Relaxed surfaces of TiSiGe (Cmcm)

Miller indices refer to the conventional cell with roughly a = 3.6 Å, b = 14.1 Å, c = 3.6 Å. A slab's termination, or an adsorbate's site, needn't be the most stable one. Unless it was free, the lattice is the bulk crystal's, which may come from another functional.

A (010) slab (4 Ge, 4 Si and 4 Ti atoms), relaxed in RPBE:
12
Lattice="3.6242 0 0 0 3.6586 0 0 0 27.0766" pbc="T T F"
Ge 0 0.915 7.392
Ti 1.812 2.744 8.005
Si 1.812 0.915 9.987
Si 0 2.744 9.984
Ti 0 0.915 12.009
Ge 1.812 2.744 12.615
Ge 1.812 0.915 14.462
Ti 0 2.744 15.067
Si 0 0.915 17.092
Si 1.812 2.744 17.09
Ti 1.812 0.915 19.071
Ge 0 2.744 19.684

A (010) slab with H added as an adsorbate (16 Ge, 1 H, 16 Si and 16 Ti atoms), relaxed in RPBE with the first 24 atoms held:
49
Lattice="0 7.3172 0 -7.2484 -3.6586 0 0 0 27.0766" pbc="T T F"
Ge -3.624 0.915 6.142
Ge 0 0.915 6.142
Ge -3.624 4.573 6.142
Ge 0 4.573 6.142
Ti -5.436 -0.915 6.755
Ti -1.812 -0.915 6.755
Ti -5.436 2.744 6.755
Ti -1.812 2.744 6.755
Si -5.436 -2.744 8.737
Si -3.624 -0.915 8.734
Si -5.436 0.915 8.737
Si -1.812 0.915 8.737
Si -3.624 2.744 8.734
Si 0 2.744 8.734
Si -1.812 4.573 8.737
Si 0 6.403 8.734
Ti -3.624 0.915 10.759
Ti 0 0.915 10.759
Ti -3.624 4.573 10.759
Ti 0 4.573 10.759
Ge -5.436 -0.915 11.365
Ge -1.812 -0.915 11.365
Ge -5.436 2.744 11.365
Ge -1.812 2.744 11.365
Ge -5.436 0.917 13.219
Ge -1.813 0.912 13.219
Ge -5.436 4.571 13.219
Ge -1.813 4.576 13.219
Ti -3.631 -0.915 13.807
Ti -3.617 2.744 13.807
Ti 0 2.744 13.802
Ti 0 6.403 13.811
Si -5.437 -0.915 15.843
Si -1.819 -0.915 15.838
Si -3.624 0.915 15.84
Si -5.43 2.744 15.838
Si -1.811 2.744 15.843
Si -3.624 4.573 15.84
Si 0 0.911 15.854
Si 0 4.577 15.854
Ti -5.438 0.919 17.816
Ti -1.81 0.91 17.816
Ti -5.438 4.569 17.816
Ti -1.81 4.578 17.816
Ge -3.644 -0.915 18.402
Ge -3.604 2.744 18.402
Ge 0 6.403 18.443
Ge 0 2.744 18.925
H 0 2.744 20.505

A (010) slab with H added as an adsorbate (16 Ge, 1 H, 16 Si and 16 Ti atoms), relaxed in RPBE with the first 24 atoms held:
49
Lattice="0 7.3172 0 -7.2484 -3.6586 0 0 0 27.0766" pbc="T T F"
Ge -3.624 0.915 6.142
Ge 0 0.915 6.142
Ge -3.624 4.573 6.142
Ge 0 4.573 6.142
Ti -5.436 -0.915 6.755
Ti -1.812 -0.915 6.755
Ti -5.436 2.744 6.755
Ti -1.812 2.744 6.755
Si -5.436 -2.744 8.737
Si -3.624 -0.915 8.734
Si -5.436 0.915 8.737
Si -1.812 0.915 8.737
Si -3.624 2.744 8.734
Si 0 2.744 8.734
Si -1.812 4.573 8.737
Si 0 6.403 8.734
Ti -3.624 0.915 10.759
Ti 0 0.915 10.759
Ti -3.624 4.573 10.759
Ti 0 4.573 10.759
Ge -5.436 -0.915 11.365
Ge -1.812 -0.915 11.365
Ge -5.436 2.744 11.365
Ge -1.812 2.744 11.365
Ge -5.431 0.912 13.215
Ge -1.807 0.911 13.218
Ge -5.433 4.573 13.217
Ge -1.809 4.573 13.211
Ti -3.62 -0.917 13.825
Ti -7.242 2.736 13.821
Ti -3.619 2.743 13.82
Ti 0 2.748 13.819
Si -7.243 -2.742 15.845
Si -5.436 -0.912 15.844
Si -1.807 -0.907 15.848
Si -5.428 2.742 15.845
Si -7.232 0.911 15.851
Si -3.624 0.909 15.857
Si -1.813 2.741 15.85
Si -3.618 4.571 15.852
Ti -5.463 -2.755 17.798
Ti -5.442 0.915 17.847
Ti -1.809 0.884 17.807
Ti -1.836 4.54 17.877
Ge -7.237 -0.937 18.402
Ge -3.655 -0.918 18.42
Ge -0.016 6.37 18.421
Ge -3.587 2.787 18.582
H -2.513 3.851 19.549

A (010) slab (16 Ge, 16 Si and 16 Ti atoms), relaxed in RPBE with the first 24 atoms held:
48
Lattice="0 7.3172 0 -7.2484 -3.6586 0 0 0 27.0766" pbc="T T F"
Ge -3.624 0.915 6.142
Ge 0 0.915 6.142
Ge -3.624 4.573 6.142
Ge 0 4.573 6.142
Ti -5.436 -0.915 6.755
Ti -1.812 -0.915 6.755
Ti -5.436 2.744 6.755
Ti -1.812 2.744 6.755
Si -5.436 -2.744 8.737
Si -3.624 -0.915 8.734
Si -5.436 0.915 8.737
Si -1.812 0.915 8.737
Si -3.624 2.744 8.734
Si 0 2.744 8.734
Si -1.812 4.573 8.737
Si 0 6.403 8.734
Ti -3.624 0.915 10.759
Ti 0 0.915 10.759
Ti -3.624 4.573 10.759
Ti 0 4.573 10.759
Ge -5.436 -0.915 11.365
Ge -1.812 -0.915 11.365
Ge -5.436 2.744 11.365
Ge -1.812 2.744 11.365
Ge -5.436 -2.743 13.215
Ge -5.436 0.914 13.215
Ge -1.812 0.915 13.215
Ge -1.812 4.573 13.215
Ti -3.623 -0.915 13.83
Ti -3.625 2.744 13.83
Ti 0 2.744 13.83
Ti 0 6.403 13.827
Si -5.435 -0.915 15.849
Si -5.438 2.744 15.847
Si -1.813 2.744 15.849
Si -1.811 6.403 15.847
Si -3.624 0.915 15.855
Si 0 0.914 15.854
Si -3.624 4.573 15.855
Si 0 4.574 15.854
Ti -5.436 -2.744 17.834
Ti -5.436 0.915 17.834
Ti -1.812 0.914 17.834
Ti -1.812 4.574 17.834
Ge -3.625 -0.915 18.434
Ge -3.624 2.744 18.434
Ge 0 2.744 18.445
Ge 0 6.403 18.433
